Relaxed surfaces of Cu3N6Ac2Sr4Ba6O6 (Immm)

Miller indices refer to the conventional cell with roughly a = 3.9 Å, b = 11.7 Å, c = 23.9 Å. A slab's termination, or an adsorbate's site, needn't be the most stable one. Unless it was free, the lattice is the bulk crystal's, which may come from another functional.

A (001) slab with Ba6O6 beyond the crystal's formula (2 Ac, 12 Ba, 3 Cu, 6 N, 12 O and 4 Sr atoms, net moment 0.8 μB), relaxed in r2SCAN:
39
Lattice="3.8865 0 0 0 11.6411 0 0 0 30.9953" pbc="T T F"
Ba 1.943 1.919 8.146
Ba 1.943 9.722 8.146
O 0 0 8.242
Ba 1.943 5.821 8.154
O 0 3.916 8.263
O 0 7.725 8.263
O 1.943 1.941 10.833
O 1.943 9.7 10.833
Ba 0 0 10.949
Ba 0 3.801 10.898
Ba 0 7.84 10.898
O 1.943 5.821 11.06
Ac 1.943 5.821 13.515
Sr 1.943 1.898 13.562
Sr 1.943 9.744 13.562
N 0 0 13.672
N 0 3.949 13.66
N 0 7.692 13.66
Cu 0 0 15.498
Cu 0 3.921 15.498
Cu 0 7.72 15.498
N 0 0 17.323
N 0 3.949 17.335
N 0 7.692 17.335
Sr 1.943 1.898 17.433
Sr 1.943 9.744 17.433
Ac 1.943 5.821 17.48
O 1.943 5.821 19.935
Ba 0 0 20.047
Ba 0 3.801 20.097
Ba 0 7.84 20.097
O 1.943 1.941 20.162
O 1.943 9.7 20.162
O 0 3.916 22.732
O 0 7.725 22.732
O 0 0 22.753
Ba 1.943 1.919 22.849
Ba 1.943 5.821 22.841
Ba 1.943 9.722 22.849

A (001) slab with Ba12O10 beyond the crystal's formula (4 Ac, 24 Ba, 6 Cu, 12 N, 22 O and 8 Sr atoms), relaxed in r2SCAN:
76
Lattice="3.8865 0 0 0 23.2822 0 0 0 30.9953" pbc="T T F"
Ba 1.943 9.293 7.987
Ba 1.943 13.989 7.987
O 0 7.681 8.182
O 0 15.601 8.182
Ba 1.943 1.858 8.257
O 0 3.863 8.342
Ba 1.943 5.617 8.256
Ba 1.943 17.665 8.256
O 0 19.419 8.342
Ba 1.943 21.425 8.257
O 0 0 8.365
O 1.943 9.689 10.5
O 1.943 13.593 10.5
O 1.943 1.917 10.909
Ba 0 7.823 10.928
Ba 0 11.641 10.876
Ba 0 15.459 10.928
O 1.943 21.365 10.909
Ba 0 3.753 11.03
O 1.943 5.812 11.02
O 1.943 17.471 11.02
Ba 0 19.53 11.03
Ba 0 0 11.113
N 0 11.641 13.428
Ac 1.943 5.835 13.538
Sr 1.943 9.768 13.549
Sr 1.943 13.514 13.549
Ac 1.943 17.447 13.538
N 0 7.72 13.579
N 0 15.562 13.579
Sr 1.943 1.887 13.692
N 0 3.968 13.707
N 0 19.315 13.707
Sr 1.943 21.395 13.692
N 0 0 13.829
Cu 0 11.641 15.326
Cu 0 7.711 15.443
Cu 0 15.571 15.443
Cu 0 3.93 15.553
Cu 0 19.353 15.553
Cu 0 0 15.67
N 0 11.641 17.166
N 0 7.673 17.289
Sr 1.943 9.754 17.303
Sr 1.943 13.529 17.303
N 0 15.609 17.289
Sr 1.943 1.873 17.446
N 0 3.921 17.416
N 0 19.362 17.416
Sr 1.943 21.409 17.446
Ac 1.943 5.806 17.457
Ac 1.943 17.476 17.457
N 0 0 17.567
Ba 0 11.641 19.882
O 1.943 5.829 19.975
Ba 0 7.888 19.965
Ba 0 15.394 19.965
O 1.943 17.453 19.975
Ba 0 0 20.119
Ba 0 3.818 20.067
O 1.943 9.724 20.086
O 1.943 13.558 20.086
Ba 0 19.464 20.067
O 1.943 1.952 20.495
O 1.943 21.33 20.495
O 0 11.641 22.63
Ba 1.943 6.024 22.739
O 0 7.778 22.653
Ba 1.943 9.784 22.738
Ba 1.943 13.499 22.738
O 0 15.504 22.653
Ba 1.943 17.258 22.739
O 0 3.96 22.813
O 0 19.322 22.813
Ba 1.943 2.348 23.008
Ba 1.943 20.934 23.008

A (001) slab with Ba10O8 beyond the crystal's formula (4 Ac, 22 Ba, 6 Cu, 12 N, 20 O and 8 Sr atoms), relaxed in r2SCAN:
72
Lattice="3.8865 0 0 0 23.2822 0 0 0 30.9953" pbc="T T F"
Ba 1.943 9.43 8.055
Ba 1.943 1.936 8.194
O 0 7.819 8.207
Ba 1.943 21.499 8.204
O 0 3.933 8.296
Ba 1.943 5.712 8.262
Ba 1.943 17.746 8.326
O 0 19.29 8.319
O 0 23.276 8.258
O 1.943 9.725 10.529
O 1.943 1.95 10.795
O 1.943 21.375 10.777
O 1.943 17.48 10.934
Ba 0 3.792 10.996
O 1.943 5.846 10.986
Ba 0 7.884 10.962
Ba 0 11.731 11.006
Ba 0 15.306 10.968
Ba 0 0.035 11.053
Ba 0 19.571 11.054
O 1.943 13.594 11.243
Ac 1.943 5.838 13.53
Ac 1.943 17.447 13.497
Sr 1.943 1.905 13.643
N 0 7.685 13.613
Sr 1.943 9.764 13.617
N 0 11.567 13.566
Sr 1.943 13.515 13.643
N 0 15.64 13.579
N 0 0.011 13.705
N 0 3.955 13.667
N 0 19.355 13.694
Sr 1.943 21.428 13.689
Cu 0 11.589 15.438
Cu 0 3.946 15.519
Cu 0 7.695 15.476
Cu 0 15.607 15.452
Cu 0 19.316 15.543
Cu 0 0.053 15.557
N 0 7.686 17.328
N 0 11.63 17.291
Sr 1.943 13.495 17.306
N 0 15.568 17.302
N 0 0.074 17.429
Sr 1.943 1.877 17.379
N 0 3.956 17.382
Sr 1.943 9.736 17.353
N 0 19.284 17.416
Sr 1.943 21.408 17.352
Ac 1.943 5.803 17.465
Ac 1.943 17.476 17.498
O 1.943 21.329 19.752
Ba 0 11.606 19.942
Ba 0 15.353 19.942
Ba 0 3.757 20.033
O 1.943 5.795 20.01
Ba 0 7.849 19.999
Ba 0 19.618 20.027
Ba 0 23.192 19.99
O 1.943 17.443 20.061
O 1.943 9.691 20.2
O 1.943 13.548 20.218
O 1.943 1.916 20.466
Ba 1.943 5.929 22.733
O 0 7.708 22.7
O 0 11.648 22.737
O 0 15.633 22.676
Ba 1.943 17.178 22.669
O 0 3.823 22.788
Ba 1.943 9.705 22.802
Ba 1.943 13.424 22.792
Ba 1.943 2.211 22.94

A (001) slab (2 Ac, 6 Ba, 3 Cu, 6 N, 6 O and 4 Sr atoms, net moment 0.8 μB), relaxed in r2SCAN:
27
Lattice="3.8865 0 0 0 11.6411 0 0 0 24.9536" pbc="T T F"
Ba 0 0 8.028
Ba 0 3.784 7.963
Ba 0 7.857 7.963
O 1.943 1.962 8.153
O 1.943 5.821 8.229
O 1.943 9.679 8.153
Sr 1.943 1.907 10.598
N 0 3.938 10.628
Ac 1.943 5.821 10.571
N 0 7.703 10.628
Sr 1.943 9.734 10.598
N 0 0 10.654
Cu 0 0 12.477
Cu 0 3.892 12.477
Cu 0 7.749 12.477
N 0 0 14.3
N 0 3.938 14.325
N 0 7.703 14.325
Sr 1.943 1.907 14.355
Ac 1.943 5.821 14.383
Sr 1.943 9.734 14.355
O 1.943 5.821 16.724
O 1.943 1.962 16.801
O 1.943 9.679 16.801
Ba 0 0 16.926
Ba 0 3.784 16.991
Ba 0 7.857 16.991

A (001) slab with Ac2Ba6Cu3N6Sr4O4 beyond the crystal's formula (8 Ac, 24 Ba, 12 Cu, 24 N, 22 O and 16 Sr atoms, net moment 1.9 μB), relaxed in r2SCAN:
106
Lattice="7.773 0 0 0 11.6411 0 0 0 36.8776" pbc="T T F"
Ba 0.099 3.894 7.973
Ba 3.786 3.894 7.973
Ba 3.902 7.846 7.999
Ba 7.756 7.846 7.999
Ba 0.083 11.548 8.061
Ba 3.802 11.548 8.062
O 1.942 1.98 8.154
O 5.829 5.82 8.242
O 1.943 9.735 8.18
O 5.829 9.683 8.171
O 1.942 5.761 8.256
N 3.906 0.017 10.631
N 7.752 0.017 10.63
Sr 1.942 1.908 10.598
N 3.905 3.91 10.558
N 7.753 3.909 10.559
Ac 1.942 5.828 10.647
Ac 5.829 5.807 10.591
N 0.015 7.694 10.594
N 3.87 7.694 10.594
Sr 5.829 9.738 10.62
Sr 1.942 9.729 10.666
Sr 5.829 1.888 10.811
Cu 3.891 3.89 12.438
Cu 7.767 3.89 12.438
Cu 3.893 0.01 12.486
Cu 7.766 0.009 12.485
Cu 0.002 7.734 12.461
Cu 3.883 7.734 12.461
N 0 0.002 14.322
N 3.885 0.002 14.323
N 0.003 3.949 14.273
N 3.883 3.949 14.272
N 0 7.694 14.299
N 3.886 7.693 14.299
Sr 1.943 1.901 14.39
Sr 5.83 1.902 14.448
Ac 1.943 5.824 14.428
Ac 5.83 5.821 14.403
Sr 1.943 9.738 14.41
Sr 5.829 9.744 14.396
O 1.942 5.818 16.821
O 5.83 5.814 16.801
O 1.943 1.962 16.977
O 5.83 1.961 16.985
Ba 3.892 7.817 17.049
Ba 7.767 7.82 17.049
O 1.944 9.685 16.975
O 5.828 9.691 16.974
Ba 0.005 11.636 16.958
Ba 3.881 11.637 16.956
Ba 0.002 3.829 17.056
Ba 3.884 3.83 17.056
Ba 1.941 1.991 19.821
Ba 5.832 1.991 19.822
Ba 1.949 9.641 19.828
Ba 5.824 9.644 19.828
O 0 3.859 19.901
O 3.887 3.86 19.893
Ba 1.938 5.826 19.919
Ba 5.835 5.825 19.921
O 3.888 7.771 19.903
O 7.772 7.776 19.903
O 0.001 0.003 20.057
O 3.886 0.006 20.077
Sr 3.887 3.918 22.43
Ac 0.001 11.637 22.449
Ac 3.887 -0.001 22.475
Sr 0.001 3.919 22.488
Sr 0 7.723 22.468
Sr 3.887 7.718 22.481
N 1.941 1.872 22.605
N 5.833 1.871 22.605
N 1.943 5.819 22.555
N 5.831 5.818 22.554
N 1.943 9.768 22.579
N 5.831 9.768 22.579
Cu 1.949 1.93 24.44
Cu 5.825 1.93 24.44
Cu 1.951 5.811 24.392
Cu 5.824 5.811 24.391
Cu 1.941 9.727 24.417
Cu 5.833 9.728 24.417
Sr 3.887 3.933 26.066
N 1.964 5.803 26.247
N 5.81 5.803 26.246
Sr 0.001 7.733 26.211
Ac 0.001 11.633 26.231
Ac 3.887 0.014 26.287
N 1.963 1.911 26.319
N 5.812 1.911 26.319
Sr 0.001 3.912 26.28
Sr 3.887 7.723 26.257
N 1.928 9.768 26.283
N 5.847 9.768 26.283
O 3.887 0.001 28.635
O 0.001 0.059 28.621
O 0.001 3.841 28.723
O 0.001 7.727 28.698
O 3.888 7.778 28.706
Ba 1.86 5.913 28.816
Ba 5.915 5.913 28.816
Ba 1.845 1.926 28.904
Ba 5.93 1.926 28.904
Ba 1.961 9.615 28.878
Ba 5.814 9.615 28.879

A (001) slab with Ba4O2 beyond the crystal's formula (4 Ac, 16 Ba, 6 Cu, 12 N, 14 O and 8 Sr atoms, net moment 2.2 μB), relaxed in r2SCAN:
60
Lattice="3.8865 0 0 0 23.2822 0 0 0 30.9953" pbc="T T F"
O 0 0 8.076
Ba 1.943 1.769 8.075
Ba 1.943 21.513 8.075
O 1.943 1.965 10.477
O 1.943 21.317 10.477
Ba 0 0 10.968
Ba 0 3.992 10.952
Ba 0 7.906 11.025
Ba 0 15.376 11.025
Ba 0 19.29 10.952
Ba 0 11.641 11.14
O 1.943 5.863 11.306
O 1.943 9.68 11.258
O 1.943 13.602 11.258
O 1.943 17.419 11.306
N 0 0 13.535
N 0 3.865 13.521
N 0 19.417 13.521
Sr 1.943 1.895 13.58
Ac 1.943 5.831 13.643
Ac 1.943 17.451 13.643
Sr 1.943 21.387 13.58
N 0 7.667 13.744
Sr 1.943 9.752 13.694
Sr 1.943 13.53 13.694
N 0 15.616 13.744
N 0 11.641 13.756
Cu 0 0 15.4
Cu 0 3.861 15.406
Cu 0 19.421 15.406
Cu 0 7.78 15.59
Cu 0 11.641 15.595
Cu 0 15.502 15.59
N 0 0 17.24
Sr 1.943 1.889 17.301
N 0 3.975 17.252
N 0 19.308 17.252
Sr 1.943 21.393 17.301
Ac 1.943 5.81 17.353
Sr 1.943 9.746 17.416
Sr 1.943 13.537 17.416
Ac 1.943 17.472 17.353
N 0 7.776 17.474
N 0 11.641 17.46
N 0 15.506 17.474
O 1.943 1.961 19.737
O 1.943 5.778 19.689
O 1.943 17.504 19.689
O 1.943 21.321 19.737
Ba 0 0 19.856
Ba 0 3.735 19.97
Ba 0 7.649 20.044
Ba 0 11.641 20.027
Ba 0 15.634 20.044
Ba 0 19.547 19.97
O 1.943 9.676 20.519
O 1.943 13.606 20.519
Ba 1.943 9.872 22.92
O 0 11.641 22.919
Ba 1.943 13.411 22.92

A (001) slab with Ba8O6 beyond the crystal's formula (4 Ac, 20 Ba, 6 Cu, 12 N, 18 O and 8 Sr atoms), relaxed in r2SCAN:
68
Lattice="3.8865 0 0 0 23.2822 0 0 0 30.9953" pbc="T T F"
Ba 1.943 9.441 8.084
Ba 1.943 21.652 8.103
Ba 1.943 2.017 8.187
O 0 7.827 8.246
O 0 23.251 8.198
O 0 3.928 8.307
Ba 1.943 5.748 8.301
O 1.943 9.746 10.554
O 1.943 21.3 10.577
O 1.943 1.91 10.751
Ba 0 3.766 11.014
O 1.943 5.838 10.989
Ba 0 7.918 10.993
Ba 0 11.797 11.04
Ba 0 15.453 10.962
Ba 0 19.332 10.957
Ba 0 23.234 11.028
O 1.943 13.654 11.232
O 1.943 17.425 11.304
Ac 1.943 5.835 13.531
N 0 19.42 13.542
Sr 1.943 1.871 13.627
N 0 7.689 13.63
Sr 1.943 9.785 13.639
N 0 11.576 13.602
Ac 1.943 17.453 13.637
Sr 1.943 21.373 13.619
N 0 0.016 13.664
N 0 3.955 13.656
Sr 1.943 13.556 13.652
N 0 15.605 13.719
Cu 0 19.424 15.428
Cu 0 0.043 15.521
Cu 0 3.947 15.507
Cu 0 7.695 15.488
Cu 0 11.598 15.474
Cu 0 15.499 15.568
N 0 7.686 17.339
N 0 11.625 17.332
N 0 19.318 17.276
Sr 1.943 21.367 17.343
N 0 0.065 17.393
Sr 1.943 1.857 17.357
N 0 3.953 17.365
Sr 1.943 9.77 17.369
Sr 1.943 13.55 17.377
Ac 1.943 17.471 17.358
Ac 1.943 5.806 17.465
N 0 15.504 17.453
O 1.943 17.499 19.692
O 1.943 21.269 19.763
Ba 0 3.723 20.002
O 1.943 5.804 20.006
Ba 0 7.875 19.981
Ba 0 11.69 19.967
Ba 0 15.591 20.039
Ba 0 19.47 20.034
Ba 0 23.126 19.955
O 1.943 9.731 20.245
O 1.943 1.895 20.442
O 1.943 13.624 20.419
O 0 3.814 22.75
Ba 1.943 5.893 22.694
O 0 7.714 22.689
Ba 1.943 9.624 22.809
O 0 11.673 22.797
Ba 1.943 2.201 22.911
Ba 1.943 13.272 22.892

A (001) slab with Ba6O4 beyond the crystal's formula (4 Ac, 18 Ba, 6 Cu, 12 N, 16 O and 8 Sr atoms), relaxed in r2SCAN:
64
Lattice="3.8865 0 0 0 23.2822 0 0 0 30.6842" pbc="T T F"
Ba 0 3.642 7.939
Ba 0 19.64 7.939
O 1.943 1.975 8.106
O 1.943 21.307 8.106
Ba 0 0 8.181
O 0 3.902 10.389
O 0 19.38 10.389
O 0 0 10.793
Ba 1.943 9.658 10.816
Ba 1.943 13.624 10.816
Ba 1.943 2.112 10.861
Ba 1.943 6.005 10.895
Ba 1.943 17.277 10.895
Ba 1.943 21.17 10.861
O 0 7.809 11.07
O 0 11.641 11.108
O 0 15.473 11.07
Ac 0 0 13.365
N 1.943 1.856 13.486
Sr 0 3.966 13.491
N 1.943 5.738 13.473
Sr 0 7.752 13.497
N 1.943 9.75 13.486
Ac 0 11.641 13.455
N 1.943 13.532 13.486
Sr 0 15.53 13.497
N 1.943 17.544 13.473
Sr 0 19.316 13.491
N 1.943 21.426 13.486
Cu 1.943 1.861 15.342
Cu 1.943 5.732 15.342
Cu 1.943 9.711 15.342
Cu 1.943 13.571 15.342
Cu 1.943 17.55 15.342
Cu 1.943 21.421 15.342
N 1.943 1.856 17.198
Sr 0 3.966 17.193
N 1.943 5.738 17.211
Sr 0 7.752 17.187
N 1.943 9.75 17.198
Ac 0 11.641 17.229
N 1.943 13.532 17.198
Sr 0 15.53 17.187
N 1.943 17.544 17.211
Sr 0 19.316 17.193
N 1.943 21.426 17.198
Ac 0 0 17.32
O 0 7.809 19.614
O 0 11.641 19.576
O 0 15.473 19.614
Ba 1.943 2.112 19.823
Ba 1.943 6.005 19.789
Ba 1.943 17.277 19.789
Ba 1.943 21.17 19.823
O 0 0 19.891
Ba 1.943 9.658 19.868
Ba 1.943 13.624 19.868
O 0 3.902 20.295
O 0 19.38 20.295
Ba 0 0 22.504
O 1.943 1.975 22.578
O 1.943 21.307 22.578
Ba 0 3.642 22.745
Ba 0 19.64 22.745

A (001) slab with Ac2Ba6Cu3N4Sr4O4 beyond the crystal's formula (8 Ac, 24 Ba, 12 Cu, 22 N, 22 O and 16 Sr atoms), relaxed in r2SCAN:
104
Lattice="3.8865 0 0 0 23.2822 0 0 0 36.8776" pbc="T T F"
Ba 0 0.06 7.844
Ba 0 15.842 7.855
Ba 0 3.787 8.04
Ba 0 7.695 8.008
Ba 0 11.298 7.991
Ba 0 19.626 7.991
O 1.943 9.634 8.153
O 1.943 17.517 8.209
O 1.943 1.824 8.307
O 1.943 5.741 8.31
O 1.943 21.474 8.283
N 0 15.608 10.388
N 0 11.666 10.507
N 0 19.41 10.549
N 0 3.859 10.632
N 0 7.665 10.58
Sr 1.943 9.71 10.642
Sr 1.943 13.51 10.639
Ac 1.943 17.455 10.619
Sr 1.943 2.058 10.711
Ac 1.943 5.83 10.676
Sr 1.943 21.241 10.688
Cu 0 15.54 12.31
Cu 0 11.666 12.401
Cu 0 19.395 12.445
Cu 0 3.881 12.521
Cu 0 7.722 12.467
Cu 0 0.001 12.576
N 0 15.611 14.132
N 0 7.685 14.305
N 0 11.645 14.253
Sr 1.943 13.521 14.337
N 0 19.325 14.272
N 0 0.003 14.409
N 0 3.947 14.358
Sr 1.943 9.743 14.374
Ac 1.943 17.457 14.389
Sr 1.943 21.395 14.439
Sr 1.943 1.908 14.478
Ac 1.943 5.825 14.459
O 1.943 17.443 16.783
O 1.943 5.827 16.858
Ba 0 11.634 16.889
O 1.943 13.618 16.902
Ba 0 0.004 17.028
O 1.943 9.7 16.957
Ba 0 15.445 17.006
Ba 0 19.453 17.038
O 1.943 21.313 17.004
O 1.943 1.954 17.066
Ba 0 3.849 17.099
Ba 0 7.828 17.059
Ba 1.943 9.633 19.818
Ba 1.943 13.613 19.779
O 0 15.508 19.811
Ba 1.943 17.458 19.849
Ba 1.943 21.291 19.84
Ba 1.943 2.017 19.871
O 0 7.761 19.921
O 0 19.431 19.873
O 0 3.844 19.975
Ba 1.943 5.827 19.988
O 0 11.634 20.019
O 0 0.019 20.095
Ac 0 11.637 22.419
Sr 0 15.553 22.399
Sr 0 19.349 22.438
Ac 0 0.005 22.488
Sr 0 3.941 22.54
Sr 0 7.719 22.504
N 1.943 13.514 22.52
N 1.943 17.458 22.469
N 1.943 5.817 22.625
N 1.943 9.777 22.573
N 1.943 21.419 22.606
N 1.943 1.851 22.745
Cu 1.943 17.461 24.301
Cu 1.943 9.74 24.41
Cu 1.943 13.581 24.356
Cu 1.943 21.349 24.432
Cu 1.943 5.795 24.476
Cu 1.943 1.921 24.568
Sr 0 3.952 26.238
Sr 0 7.752 26.235
Ac 0 11.631 26.202
N 1.943 13.602 26.245
Sr 0 15.404 26.166
Sr 0 19.503 26.19
Ac 0 0.007 26.259
N 1.943 9.797 26.298
N 1.943 21.334 26.328
N 1.943 5.796 26.371
N 1.943 1.854 26.49
O 0 11.721 28.567
O 0 15.638 28.571
O 0 19.27 28.594
O 0 7.827 28.724
O 0 23.227 28.668
Ba 1.943 13.674 28.838
Ba 1.943 6.164 28.886
Ba 1.943 9.767 28.87
Ba 1.943 21.118 28.887
Ba 1.943 1.62 29.023
Ba 1.943 17.401 29.034

A (001) slab with Ac2Ba6Cu3N6Sr4O4 beyond the crystal's formula (4 Ac, 12 Ba, 6 Cu, 12 N, 10 O and 8 Sr atoms), relaxed in r2SCAN:
52
Lattice="3.8865 0 0 0 11.6411 0 0 0 36.8776" pbc="T T F"
Ba 0 4.124 7.958
Ba 0 7.831 8.048
Ba 0 11.377 8.066
O 1.943 9.703 8.205
O 1.943 5.799 8.275
N 0 3.91 10.479
N 0 0.021 10.578
N 0 7.679 10.582
Sr 1.943 1.879 10.739
Ac 1.943 5.819 10.693
Sr 1.943 9.733 10.699
Cu 0 3.879 12.394
Cu 0 0.024 12.47
Cu 0 7.726 12.469
N 0 3.962 14.22
N 0 0.005 14.319
N 0 7.681 14.301
Sr 1.943 1.893 14.415
Ac 1.943 5.822 14.435
Sr 1.943 9.752 14.409
O 1.943 5.806 16.829
Ba 0 11.637 16.941
O 1.943 1.974 16.989
O 1.943 9.687 16.982
Ba 0 3.829 17.062
Ba 0 7.821 17.055
Ba 1.943 1.991 19.815
Ba 1.943 9.641 19.823
O 0 3.846 19.888
Ba 1.943 5.825 19.937
O 0 7.775 19.896
O 0 0.014 20.049
Ac 0 11.64 22.442
Sr 0 3.928 22.463
Sr 0 7.709 22.469
N 1.943 5.815 22.559
N 1.943 9.78 22.577
N 1.943 1.859 22.657
Cu 1.943 5.797 24.408
Cu 1.943 9.735 24.409
Cu 1.943 1.941 24.483
Sr 0 3.942 26.138
Ac 0 0.001 26.185
Sr 0 7.729 26.179
N 1.943 5.8 26.3
N 1.943 9.782 26.295
N 1.943 1.911 26.399
O 0 0.022 28.603
O 0 7.759 28.673
Ba 1.943 6.085 28.812
Ba 1.943 9.63 28.83
Ba 1.943 1.697 28.919
